Relaxed structures from a DFT study of C at the Σ13 (510)[001] symmetric tilt grain boundary in bcc Mo

They can include metastable forms and reference structures, such as a clean host or a free molecule. Learned potentials proposed many of the starting structures, and made any amorphous part.

A slab (1 C and 126 Mo atoms), relaxed in r2SCAN with the first 18 atoms held:
127
Lattice="4.7262 8.0329 0 -4.7262 8.0329 0 0 0 38.15" pbc="T T F"
Mo -0.001 0.581 16.855
Mo -1.576 8.614 16.855
Mo 1.574 8.614 16.855
Mo -0.001 3.778 17.191
Mo -1.576 11.811 17.191
Mo 1.574 11.811 17.191
Mo -3.152 6.834 18.464
Mo -0.001 6.834 18.464
Mo 3.15 6.834 18.464
Mo -3.152 9.975 18.459
Mo -0.001 9.975 18.459
Mo 3.15 9.975 18.459
Mo -0.001 3.777 19.731
Mo -1.576 11.81 19.731
Mo 1.574 11.81 19.731
Mo -0.001 0.579 20.065
Mo -1.576 8.612 20.065
Mo 1.574 8.612 20.065
Mo -1.576 4.219 6.505
Mo 1.575 4.219 6.505
Mo -0.001 12.252 6.505
Mo -1.576 7.396 7.108
Mo 1.575 7.396 7.108
Mo 0 15.429 7.108
Mo 0 2.527 7.527
Mo -1.576 10.56 7.527
Mo 1.575 10.56 7.527
Mo -3.151 5.578 8.118
Mo -0.001 5.578 8.119
Mo 3.15 5.578 8.118
Mo -3.151 8.633 8.733
Mo 0 8.633 8.733
Mo 3.15 8.633 8.733
Mo -1.576 3.69 9.407
Mo 1.575 3.69 9.407
Mo -0.001 11.723 9.407
Mo -1.576 6.794 10.054
Mo 1.575 6.794 10.054
Mo -0.001 14.827 10.054
Mo -0.001 1.84 10.616
Mo -1.576 9.873 10.616
Mo 1.575 9.873 10.616
Mo -0.001 4.947 11.226
Mo -1.576 12.98 11.226
Mo 1.575 12.98 11.226
Mo -3.151 8.028 11.87
Mo -0.001 8.028 11.87
Mo 3.15 8.028 11.87
Mo -1.576 3.087 12.464
Mo 1.575 3.087 12.464
Mo -0.001 11.12 12.464
Mo -1.576 6.18 13.14
Mo 1.575 6.18 13.14
Mo -0.001 14.213 13.14
Mo -0.001 1.228 13.719
Mo -1.576 9.26 13.719
Mo 1.575 9.26 13.719
Mo -0.001 4.349 14.279
Mo -1.576 12.382 14.279
Mo 1.575 12.382 14.279
Mo -3.152 7.412 15.007
Mo -0.001 7.412 15.007
Mo 3.15 7.412 15.007
Mo -3.152 10.495 15.479
Mo -0.001 10.495 15.478
Mo 3.15 10.495 15.479
Mo -1.576 5.632 16.269
Mo 1.574 5.632 16.269
Mo -0.001 13.665 16.268
Mo -1.576 5.63 20.655
Mo 1.574 5.63 20.655
Mo -0.001 13.664 20.66
Mo -3.151 10.498 21.435
Mo -0.001 10.499 21.439
Mo 3.15 10.498 21.435
Mo -3.152 7.412 21.91
Mo -0.001 7.412 21.91
Mo 3.15 7.412 21.91
Mo -0.001 4.352 22.644
Mo -1.577 12.383 22.638
Mo 1.575 12.383 22.638
Mo -0.001 1.227 23.19
Mo -1.577 9.261 23.199
Mo 1.575 9.261 23.199
Mo -1.575 6.185 23.79
Mo 1.573 6.185 23.79
Mo -0.001 14.218 23.8
Mo -1.577 3.098 24.461
Mo 1.575 3.098 24.461
Mo -0.001 11.13 24.467
Mo -3.15 8.03 25.04
Mo -0.001 8.031 25.04
Mo 3.148 8.03 25.04
Mo -0.001 4.958 25.689
Mo -1.574 12.983 25.679
Mo 1.572 12.983 25.679
Mo -0.001 1.849 26.276
Mo -1.574 9.893 26.303
Mo 1.572 9.893 26.303
Mo -1.577 6.802 26.91
Mo 1.575 6.802 26.91
Mo -0.001 14.831 26.921
Mo -1.601 3.722 27.536
Mo 1.599 3.722 27.536
Mo -0.001 11.735 27.558
Mo -3.14 8.64 28.119
Mo -0.001 8.646 28.12
Mo 3.138 8.64 28.119
Mo -3.157 5.546 28.747
Mo 3.155 5.546 28.747
Mo -0.001 5.552 28.775
Mo -0.001 2.45 29.256
Mo -1.582 10.499 29.449
Mo 1.581 10.499 29.448
Mo -1.596 7.418 30.024
Mo 1.595 7.418 30.024
Mo -0.001 15.478 30.054
Mo 0 12.465 30.641
Mo -1.518 4.328 30.674
Mo 1.515 4.328 30.675
Mo -0.001 9.141 31.084
Mo -3.264 9.423 31.114
Mo 3.262 9.423 31.114
C -0.001 2.897 31.412
Mo -3.117 6.119 31.662
Mo 3.115 6.119 31.661
Mo 0 6.332 31.667

A slab (1 C and 126 Mo atoms), relaxed in r2SCAN with the first 18 atoms held:
127
Lattice="4.7262 8.0329 0 -4.7262 8.0329 0 0 0 38.15" pbc="T T F"
Mo -0.001 0.581 16.855
Mo -1.576 8.614 16.855
Mo 1.574 8.614 16.855
Mo -0.001 3.778 17.191
Mo -1.576 11.811 17.191
Mo 1.574 11.811 17.191
Mo -3.152 6.834 18.464
Mo -0.001 6.834 18.464
Mo 3.15 6.834 18.464
Mo -3.152 9.975 18.459
Mo -0.001 9.975 18.459
Mo 3.15 9.975 18.459
Mo -0.001 3.777 19.731
Mo -1.576 11.81 19.731
Mo 1.574 11.81 19.731
Mo -0.001 0.579 20.065
Mo -1.576 8.612 20.065
Mo 1.574 8.612 20.065
Mo -1.577 4.21 6.503
Mo 1.573 4.21 6.503
Mo -0.002 12.243 6.503
Mo -1.577 7.387 7.106
Mo 1.574 7.386 7.106
Mo -0.002 15.42 7.106
Mo -0.002 2.519 7.526
Mo -1.577 10.552 7.526
Mo 1.573 10.552 7.525
Mo -3.153 5.57 8.117
Mo -0.002 5.57 8.117
Mo 3.149 5.57 8.117
Mo -3.153 8.625 8.732
Mo -0.002 8.625 8.732
Mo 3.149 8.625 8.732
Mo -1.577 3.683 9.405
Mo 1.573 3.683 9.405
Mo -0.002 11.716 9.405
Mo -1.577 6.787 10.053
Mo 1.574 6.787 10.053
Mo -0.002 14.82 10.053
Mo -0.002 1.833 10.615
Mo -1.577 9.866 10.615
Mo 1.574 9.866 10.615
Mo -0.002 4.94 11.224
Mo -1.577 12.973 11.224
Mo 1.574 12.973 11.224
Mo -3.152 8.022 11.869
Mo -0.002 8.023 11.869
Mo 3.149 8.022 11.869
Mo -1.577 3.082 12.463
Mo 1.574 3.082 12.463
Mo -0.002 11.115 12.463
Mo -1.577 6.175 13.139
Mo 1.574 6.176 13.139
Mo -0.001 14.208 13.139
Mo -0.001 1.223 13.718
Mo -1.577 9.256 13.718
Mo 1.574 9.256 13.718
Mo -0.001 4.345 14.279
Mo -1.577 12.378 14.278
Mo 1.574 12.378 14.278
Mo -3.152 7.409 15.007
Mo -0.001 7.409 15.007
Mo 3.149 7.409 15.007
Mo -3.152 10.493 15.478
Mo -0.001 10.493 15.478
Mo 3.15 10.493 15.478
Mo -1.577 5.631 16.268
Mo 1.574 5.63 16.268
Mo -0.001 13.664 16.268
Mo -1.578 5.628 20.658
Mo 1.573 5.628 20.658
Mo -0.002 13.661 20.654
Mo -3.154 10.495 21.436
Mo -0.003 10.495 21.442
Mo 3.148 10.495 21.436
Mo -3.153 7.408 21.909
Mo -0.003 7.407 21.912
Mo 3.147 7.408 21.909
Mo -0.005 4.345 22.643
Mo -1.58 12.377 22.641
Mo 1.571 12.377 22.641
Mo -0.005 1.222 23.202
Mo -1.58 9.254 23.196
Mo 1.571 9.254 23.196
Mo -1.581 6.178 23.797
Mo 1.571 6.178 23.797
Mo -0.005 14.21 23.787
Mo -1.581 3.087 24.461
Mo 1.569 3.087 24.461
Mo -0.006 11.123 24.472
Mo -3.156 8.021 25.037
Mo -0.006 8.019 25.041
Mo 3.143 8.021 25.037
Mo -0.007 4.936 25.69
Mo -1.586 12.972 25.684
Mo 1.572 12.972 25.684
Mo -0.007 1.843 26.307
Mo -1.579 9.88 26.299
Mo 1.564 9.88 26.299
Mo -1.577 6.79 26.923
Mo 1.561 6.79 26.923
Mo -0.008 14.81 26.885
Mo -1.583 3.692 27.541
Mo 1.566 3.692 27.541
Mo -0.008 11.722 27.548
Mo -0.009 8.645 28.124
Mo -3.14 8.65 28.108
Mo 3.123 8.65 28.108
Mo -3.125 5.518 28.758
Mo -0.009 5.527 28.762
Mo 3.107 5.517 28.758
Mo -1.577 10.481 29.443
Mo 1.558 10.481 29.443
Mo -0.009 2.45 29.451
Mo -0.01 15.419 29.855
Mo -1.577 7.414 30.057
Mo 1.558 7.414 30.057
Mo -1.577 4.342 30.628
Mo 1.558 4.342 30.628
Mo -0.01 12.448 30.605
Mo -3.271 9.111 31.148
Mo 3.251 9.111 31.148
Mo -0.01 9.373 31.064
Mo -0.01 6.037 31.665
Mo -3.243 6.245 31.704
Mo 3.223 6.245 31.704
C -0.01 15.821 32.011

A slab (1 C and 125 Mo atoms), relaxed in r2SCAN with the first 18 atoms held:
126
Lattice="4.7262 8.0329 0 -4.7262 8.0329 0 0 0 38.15" pbc="T T F"
Mo -0.001 0.581 16.855
Mo -1.576 8.614 16.855
Mo 1.574 8.614 16.855
Mo -0.001 3.778 17.191
Mo -1.576 11.811 17.191
Mo 1.574 11.811 17.191
Mo -3.152 6.834 18.464
Mo -0.001 6.834 18.464
Mo 3.15 6.834 18.464
Mo -3.152 9.975 18.459
Mo -0.001 9.975 18.459
Mo 3.15 9.975 18.459
Mo -0.001 3.777 19.731
Mo -1.576 11.81 19.731
Mo 1.574 11.81 19.731
Mo -0.001 0.579 20.065
Mo -1.576 8.612 20.065
Mo 1.574 8.612 20.065
Mo -1.576 4.218 6.507
Mo 1.575 4.219 6.507
Mo -0.001 12.251 6.507
Mo -1.576 7.395 7.11
Mo 1.575 7.394 7.109
Mo -0.001 15.428 7.11
Mo -0.001 2.526 7.528
Mo -1.576 10.559 7.528
Mo 1.575 10.559 7.528
Mo -3.152 5.577 8.12
Mo -0.001 5.577 8.12
Mo 3.15 5.577 8.12
Mo -3.152 8.632 8.735
Mo -0.001 8.632 8.735
Mo 3.15 8.632 8.735
Mo -1.576 3.689 9.408
Mo 1.575 3.689 9.408
Mo -0.001 11.722 9.408
Mo -1.576 6.793 10.055
Mo 1.575 6.793 10.055
Mo -0.001 14.826 10.055
Mo -0.001 1.839 10.617
Mo -1.576 9.872 10.617
Mo 1.575 9.872 10.617
Mo -0.001 4.946 11.226
Mo -1.576 12.979 11.226
Mo 1.575 12.979 11.226
Mo -3.152 8.027 11.871
Mo -0.001 8.027 11.871
Mo 3.15 8.027 11.871
Mo -1.576 3.086 12.464
Mo 1.575 3.087 12.464
Mo -0.001 11.119 12.465
Mo -1.576 6.179 13.141
Mo 1.575 6.179 13.141
Mo -0.001 14.212 13.141
Mo -0.001 1.226 13.719
Mo -1.576 9.259 13.719
Mo 1.574 9.259 13.719
Mo -0.001 4.348 14.28
Mo -1.576 12.381 14.28
Mo 1.575 12.381 14.28
Mo -3.152 7.411 15.008
Mo -0.001 7.411 15.008
Mo 3.15 7.411 15.008
Mo -3.152 10.495 15.479
Mo -0.001 10.495 15.479
Mo 3.15 10.495 15.479
Mo -1.576 5.631 16.269
Mo 1.575 5.631 16.269
Mo -0.001 13.665 16.269
Mo -1.576 5.631 20.655
Mo 1.575 5.631 20.655
Mo -0.001 13.663 20.657
Mo -3.151 10.499 21.438
Mo -0.001 10.498 21.435
Mo 3.149 10.499 21.438
Mo -3.151 7.411 21.91
Mo -0.001 7.412 21.913
Mo 3.15 7.411 21.91
Mo -0.001 4.35 22.634
Mo -1.577 12.384 22.641
Mo 1.575 12.384 22.641
Mo 0 1.229 23.2
Mo -1.575 9.261 23.196
Mo 1.574 9.261 23.196
Mo -1.577 6.185 23.796
Mo 1.576 6.186 23.796
Mo 0 14.218 23.791
Mo -1.576 3.093 24.463
Mo 1.576 3.093 24.463
Mo 0 11.132 24.46
Mo -3.152 8.03 25.037
Mo 0 8.035 25.042
Mo 3.152 8.03 25.037
Mo 0 4.941 25.666
Mo -1.575 12.985 25.684
Mo 1.575 12.985 25.684
Mo 0 1.855 26.305
Mo -1.577 9.891 26.305
Mo 1.577 9.891 26.305
Mo -1.581 6.812 26.908
Mo 1.581 6.812 26.909
Mo 0 14.836 26.916
Mo -1.573 3.691 27.537
Mo 1.573 3.692 27.536
Mo 0 11.734 27.534
Mo 0 8.643 28.149
Mo -3.144 8.659 28.112
Mo 3.145 8.659 28.112
Mo 0.001 5.526 28.623
Mo -3.131 5.545 28.768
Mo 3.132 5.546 28.768
Mo -1.59 10.495 29.42
Mo 1.591 10.495 29.42
Mo 0 2.466 29.485
Mo 0 15.495 29.988
Mo -1.507 7.401 30.071
Mo 1.508 7.401 30.071
Mo -1.516 4.457 30.594
Mo 1.519 4.458 30.594
Mo 0 12.363 30.578
C 0.001 5.926 30.782
Mo -3.06 9.136 31.1
Mo 3.062 9.138 31.1
Mo 0 9.524 31.083
Mo -3.35 6.192 31.649
Mo 3.351 6.191 31.65
